Relaxed crystal structures

GeSe2 (P42/nmc), relaxed in r2SCAN+D4:
{"group": "P4_2/nmc", "origin": 1, "cell": {"a": 3.678, "c": 11.455}, "sites": [["Ge", "2a", 0, 0, 0], ["Se", "4d", 0, 0.5, 0.132]]}

TeSe2 (C2/m), relaxed in r2SCAN+D4:
{"group": "C2/m", "cell": {"a": 8.162, "b": 3.949, "c": 5.325, "beta": 87.61}, "sites": [["Te", "2a", 0, 0, 0], ["Se", "4i", 0.1075, 0.5, 0.34]]}

PoSe2 (C2/m), relaxed in r2SCAN+D4:
{"group": "C2/m", "cell": {"a": 8.131, "b": 4.056, "c": 5.41, "beta": 87.19}, "sites": [["Po", "2a", 0, 0, 0], ["Se", "4i", 0.1095, 0.5, 0.3404]]}

TeSe2 (P2/m), relaxed in r2SCAN+D4:
{"group": "P2/m", "cell": {"a": 4.58, "b": 3.924, "c": 5.207, "beta": 104.02}, "sites": [["Te", "1a", 0, 0, 0], ["Se", "2n", 0.2007, 0.5, 0.6924]]}

ZnSe2 (P-421m), relaxed in r2SCAN+D4:
{"group": "P-42_1m", "cell": {"a": 5.343, "c": 5.152}, "sites": [["Zn", "2a", 0, 0, 0], ["Se", "4e", 0.1577, 0.6577, 0.2713]]}
